Relaxed structures: Sb4Te3

A uniaxial stress strained Sb4Te3 along [11-20]. Positive strain is tensile. The atoms and the rest of the lattice relaxed, so that the only stress is the imposed one.

Sb4Te3 (R-3m), relaxed in LDA+SOC (our DFT code):
{"group": "R-3m", "cell": {"a": 4.28, "c": 40.166}, "sites": [["Sb", "6c", 0, 0, 0.1477], ["Sb", "6c", 0, 0, 0.2853], ["Te", "3a", 0, 0, 0], ["Te", "6c", 0, 0, 0.4234]]}

Sb4Te3 (R-3m), relaxed in N12 (VASP):
{"group": "R-3m", "cell": {"a": 4.279, "c": 42.091}, "sites": [["Sb", "6c", 0, 0, 0.1486], ["Sb", "6c", 0, 0, 0.287], ["Te", "3a", 0, 0, 0], ["Te", "6c", 0, 0, 0.4194]]}

Sb4Te3 (R-3m), relaxed in r2SCAN+D4 (our DFT code):
{"group": "R-3m", "cell": {"a": 4.308, "c": 42.321}, "sites": [["Sb", "6c", 0, 0, 0.1487], ["Sb", "6c", 0, 0, 0.2868], ["Te", "3a", 0, 0, 0], ["Te", "6c", 0, 0, 0.4197]]}

Sb4Te3 (R-3m), relaxed in LDA (CP2K):
{"group": "R-3m", "cell": {"a": 4.298, "c": 40.47}, "sites": [["Sb", "6c", 0, 0, 0.1479], ["Sb", "6c", 0, 0, 0.2855], ["Te", "3a", 0, 0, 0], ["Te", "6c", 0, 0, 0.4229]]}

Sb4Te3 (R-3m), -1.5% uniaxial strain along [11-20], relaxed in r2SCAN (our DFT code):
{"group": "C2/m", "cell": {"a": 7.501, "b": 4.251, "c": 14.814, "beta": 99.09}, "sites": [["Sb", "4i", 0.1496, 0, 0.4475], ["Sb", "4i", 0.2118, 0.5, 0.136], ["Te", "2a", 0, 0, 0], ["Te", "4i", 0.0843, 0.5, 0.7479]]}

Sb4Te3 (R-3m), -1.5% uniaxial strain along [11-20], relaxed in PBEsol (VASP):
{"group": "C2/m", "cell": {"a": 7.488, "b": 4.24, "c": 13.794, "beta": 99.89}, "sites": [["Sb", "4i", 0.1477, 0, 0.4426], ["Sb", "4i", 0.2148, 0.5, 0.1435], ["Te", "2a", 0, 0, 0], ["Te", "4i", 0.0774, 0.5, 0.7308]]}

Sb4Te3 (R-3m), -1.5% uniaxial strain along [11-20], relaxed in LDA+SOC (our DFT code):
{"group": "C2/m", "cell": {"a": 7.452, "b": 4.216, "c": 13.667, "beta": 99.93}, "sites": [["Sb", "4i", 0.1477, 0, 0.443], ["Sb", "4i", 0.215, 0.5, 0.1439], ["Te", "2a", 0, 0, 0], ["Te", "4i", 0.0769, 0.5, 0.7299]]}

Sb4Te3 (R-3m), -1.5% uniaxial strain along [11-20], relaxed in N12 (VASP):
{"group": "C2/m", "cell": {"a": 7.439, "b": 4.215, "c": 14.335, "beta": 99.36}, "sites": [["Sb", "4i", 0.1489, 0, 0.4458], ["Sb", "4i", 0.2126, 0.5, 0.1385], ["Te", "2a", 0, 0, 0], ["Te", "4i", 0.0819, 0.5, 0.7425]]}

Sb4Te3 (R-3m), -1.5% uniaxial strain along [11-20], relaxed in r2SCAN+D4 (our DFT code):
{"group": "C2/m", "cell": {"a": 7.495, "b": 4.243, "c": 14.414, "beta": 99.34}, "sites": [["Sb", "4i", 0.1492, 0, 0.4461], ["Sb", "4i", 0.2129, 0.5, 0.1389], ["Te", "2a", 0, 0, 0], ["Te", "4i", 0.0823, 0.5, 0.7418]]}

Sb4Te3 (R-3m), -1.5% uniaxial strain along [11-20], relaxed in HSE06 (our DFT code):
{"group": "C2/m", "cell": {"a": 7.46, "b": 4.231, "c": 14.528, "beta": 99.26}, "sites": [["Sb", "4i", 0.1492, 0, 0.4465], ["Sb", "4i", 0.2124, 0.5, 0.1378], ["Te", "2a", 0, 0, 0], ["Te", "4i", 0.0824, 0.5, 0.7445]]}

Sb4Te3 (R-3m), -1.5% uniaxial strain along [11-20], relaxed in LDA (CP2K):
{"group": "C2/m", "cell": {"a": 7.476, "b": 4.234, "c": 13.78, "beta": 99.87}, "sites": [["Sb", "4i", 0.1482, 0, 0.4437], ["Sb", "4i", 0.2147, 0.5, 0.1434], ["Te", "2a", 0, 0, 0], ["Te", "4i", 0.0779, 0.5, 0.7316]]}

Sb4Te3 (R-3m), -3% uniaxial strain along [11-20], relaxed in r2SCAN (our DFT code):
{"group": "C2/m", "cell": {"a": 7.522, "b": 4.186, "c": 14.967, "beta": 98.37}, "sites": [["Sb", "4i", 0.1503, 0, 0.4478], ["Sb", "4i", 0.2112, 0.5, 0.135], ["Te", "2a", 0, 0, 0], ["Te", "4i", 0.0867, 0.5, 0.7496]]}

Sb4Te3 (R-3m), -3% uniaxial strain along [11-20], relaxed in PBEsol (VASP) (doubtful: it relaxed to a cell whose proportions differ from the given one's by over 8%):
{"group": "C2/m", "cell": {"a": 7.53, "b": 4.176, "c": 13.846, "beta": 99.28}, "sites": [["Sb", "4i", 0.1478, 0, 0.4427], ["Sb", "4i", 0.2144, 0.5, 0.1434], ["Te", "2a", 0, 0, 0], ["Te", "4i", 0.0775, 0.5, 0.731]]}

Sb4Te3 (R-3m), -3% uniaxial strain along [11-20], relaxed in LDA+SOC (our DFT code) (doubtful: it relaxed to a cell whose proportions differ from the given one's by over 8%):
{"group": "C2/m", "cell": {"a": 7.488, "b": 4.152, "c": 13.724, "beta": 99.38}, "sites": [["Sb", "4i", 0.1478, 0, 0.443], ["Sb", "4i", 0.2152, 0.5, 0.1439], ["Te", "2a", 0, 0, 0], ["Te", "4i", 0.0771, 0.5, 0.7299]]}

Sb4Te3 (R-3m), -3% uniaxial strain along [11-20], relaxed in N12 (VASP):
{"group": "C2/m", "cell": {"a": 7.471, "b": 4.151, "c": 14.411, "beta": 98.78}, "sites": [["Sb", "4i", 0.1492, 0, 0.4459], ["Sb", "4i", 0.2126, 0.5, 0.1383], ["Te", "2a", 0, 0, 0], ["Te", "4i", 0.0826, 0.5, 0.7429]]}

Sb4Te3 (R-3m), -3% uniaxial strain along [11-20], relaxed in r2SCAN+D4 (our DFT code):
{"group": "C2/m", "cell": {"a": 7.521, "b": 4.178, "c": 14.518, "beta": 98.69}, "sites": [["Sb", "4i", 0.1497, 0, 0.4463], ["Sb", "4i", 0.2126, 0.5, 0.1384], ["Te", "2a", 0, 0, 0], ["Te", "4i", 0.0841, 0.5, 0.7427]]}

Sb4Te3 (R-3m), -3% uniaxial strain along [11-20], relaxed in HSE06 (our DFT code):
{"group": "C2/m", "cell": {"a": 7.487, "b": 4.166, "c": 14.65, "beta": 98.6}, "sites": [["Sb", "4i", 0.1497, 0, 0.4468], ["Sb", "4i", 0.2121, 0.5, 0.1371], ["Te", "2a", 0, 0, 0], ["Te", "4i", 0.0841, 0.5, 0.7457]]}

Sb4Te3 (R-3m), -3% uniaxial strain along [11-20], relaxed in LDA (CP2K) (doubtful: it relaxed to a cell whose proportions differ from the given one's by over 8%):
{"group": "C2/m", "cell": {"a": 7.511, "b": 4.169, "c": 13.851, "beta": 99.27}, "sites": [["Sb", "4i", 0.1484, 0, 0.4439], ["Sb", "4i", 0.2143, 0.5, 0.1433], ["Te", "2a", 0, 0, 0], ["Te", "4i", 0.0785, 0.5, 0.7319]]}

Sb4Te3 (R-3m), -4.5% uniaxial strain along [11-20], relaxed in r2SCAN (our DFT code) (doubtful):
{"group": "C2/m", "cell": {"a": 7.536, "b": 4.121, "c": 15.143, "beta": 97.68}, "sites": [["Sb", "4i", 0.1508, 0, 0.4481], ["Sb", "4i", 0.2109, 0.5, 0.1339], ["Te", "2a", 0, 0, 0], ["Te", "4i", 0.0886, 0.5, 0.7514]]}

Sb4Te3 (R-3m), -4.5% uniaxial strain along [11-20], relaxed in PBEsol (VASP) (doubtful: it relaxed to a cell whose proportions differ from the given one's by over 8%):
{"group": "C2/m", "cell": {"a": 7.566, "b": 4.111, "c": 13.896, "beta": 98.77}, "sites": [["Sb", "4i", 0.1477, 0, 0.4428], ["Sb", "4i", 0.2148, 0.5, 0.1433], ["Te", "2a", 0, 0, 0], ["Te", "4i", 0.0775, 0.5, 0.731]]}

Sb4Te3 (R-3m), -4.5% uniaxial strain along [11-20], relaxed in LDA+SOC (our DFT code) (doubtful: it relaxed to a cell whose proportions differ from the given one's by over 8%):
{"group": "C2/m", "cell": {"a": 7.535, "b": 4.087, "c": 13.76, "beta": 98.83}, "sites": [["Sb", "4i", 0.1478, 0, 0.443], ["Sb", "4i", 0.2153, 0.5, 0.1438], ["Te", "2a", 0, 0, 0], ["Te", "4i", 0.0773, 0.5, 0.7299]]}

Sb4Te3 (R-3m), -4.5% uniaxial strain along [11-20], relaxed in N12 (VASP):
{"group": "C2/m", "cell": {"a": 7.5, "b": 4.086, "c": 14.482, "beta": 98.16}, "sites": [["Sb", "4i", 0.1495, 0, 0.446], ["Sb", "4i", 0.2122, 0.5, 0.1381], ["Te", "2a", 0, 0, 0], ["Te", "4i", 0.0837, 0.5, 0.7432]]}

Sb4Te3 (R-3m), -4.5% uniaxial strain along [11-20], relaxed in r2SCAN+D4 (our DFT code):
{"group": "C2/m", "cell": {"a": 7.545, "b": 4.114, "c": 14.628, "beta": 98.06}, "sites": [["Sb", "4i", 0.1501, 0, 0.4465], ["Sb", "4i", 0.2124, 0.5, 0.1378], ["Te", "2a", 0, 0, 0], ["Te", "4i", 0.0854, 0.5, 0.7437]]}

Sb4Te3 (R-3m), -4.5% uniaxial strain along [11-20], relaxed in HSE06 (our DFT code):
{"group": "C2/m", "cell": {"a": 7.51, "b": 4.102, "c": 14.78, "beta": 97.97}, "sites": [["Sb", "4i", 0.1501, 0, 0.447], ["Sb", "4i", 0.2121, 0.5, 0.1363], ["Te", "2a", 0, 0, 0], ["Te", "4i", 0.0854, 0.5, 0.747]]}

Sb4Te3 (R-3m), -4.5% uniaxial strain along [11-20], relaxed in LDA (CP2K) (doubtful: it relaxed to a cell whose proportions differ from the given one's by over 8%):
{"group": "C2/m", "cell": {"a": 7.551, "b": 4.105, "c": 13.896, "beta": 98.75}, "sites": [["Sb", "4i", 0.1485, 0, 0.4439], ["Sb", "4i", 0.2147, 0.5, 0.1431], ["Te", "2a", 0, 0, 0], ["Te", "4i", 0.0787, 0.5, 0.732]]}

Sb4Te3 (R-3m), -4.5% uniaxial strain along [11-20], other dimensions held, relaxed in r2SCAN (our DFT code) (doubtful):
{"group": "C2/m", "cell": {"a": 7.475, "b": 4.121, "c": 14.677, "beta": 99.77}, "sites": [["Sb", "4i", 0.147, 0, 0.4463], ["Sb", "4i", 0.2185, 0.5, 0.1382], ["Te", "2a", 0, 0, 0], ["Te", "4i", 0.0734, 0.5, 0.7427]]}

Sb4Te3 (R-3m), -4.5% uniaxial strain along [11-20], other dimensions held, relaxed in PBEsol (VASP):
{"group": "C2/m", "cell": {"a": 7.456, "b": 4.111, "c": 13.726, "beta": 100.43}, "sites": [["Sb", "4i", 0.1455, 0, 0.4416], ["Sb", "4i", 0.2175, 0.5, 0.1443], ["Te", "2a", 0, 0, 0], ["Te", "4i", 0.0713, 0.5, 0.7278]]}

Sb4Te3 (R-3m), -4.5% uniaxial strain along [11-20], other dimensions held, relaxed in LDA+SOC (our DFT code):
{"group": "C2/m", "cell": {"a": 7.413, "b": 4.087, "c": 13.614, "beta": 100.46}, "sites": [["Sb", "4i", 0.1455, 0, 0.4419], ["Sb", "4i", 0.2175, 0.5, 0.1446], ["Te", "2a", 0, 0, 0], ["Te", "4i", 0.0714, 0.5, 0.727]]}

Sb4Te3 (R-3m), -4.5% uniaxial strain along [11-20], other dimensions held, relaxed in N12 (VASP):
{"group": "C2/m", "cell": {"a": 7.411, "b": 4.086, "c": 14.247, "beta": 99.99}, "sites": [["Sb", "4i", 0.1461, 0, 0.4447], ["Sb", "4i", 0.2175, 0.5, 0.1404], ["Te", "2a", 0, 0, 0], ["Te", "4i", 0.072, 0.5, 0.738]]}

Sb4Te3 (R-3m), -4.5% uniaxial strain along [11-20], other dimensions held, relaxed in r2SCAN+D4 (our DFT code):
{"group": "C2/m", "cell": {"a": 7.461, "b": 4.114, "c": 14.329, "beta": 99.99}, "sites": [["Sb", "4i", 0.1465, 0, 0.445], ["Sb", "4i", 0.2184, 0.5, 0.1406], ["Te", "2a", 0, 0, 0], ["Te", "4i", 0.0727, 0.5, 0.7375]]}

Sb4Te3 (R-3m), -4.5% uniaxial strain along [11-20], other dimensions held, relaxed in HSE06 (our DFT code):
{"group": "C2/m", "cell": {"a": 7.439, "b": 4.102, "c": 14.404, "beta": 99.91}, "sites": [["Sb", "4i", 0.1467, 0, 0.4453], ["Sb", "4i", 0.2183, 0.5, 0.1398], ["Te", "2a", 0, 0, 0], ["Te", "4i", 0.0725, 0.5, 0.7397]]}

Sb4Te3 (R-3m), -4.5% uniaxial strain along [11-20], other dimensions held, relaxed in LDA (CP2K):
{"group": "C2/m", "cell": {"a": 7.444, "b": 4.105, "c": 13.717, "beta": 100.42}, "sites": [["Sb", "4i", 0.1461, 0, 0.4429], ["Sb", "4i", 0.2174, 0.5, 0.1442], ["Te", "2a", 0, 0, 0], ["Te", "4i", 0.0718, 0.5, 0.7287]]}
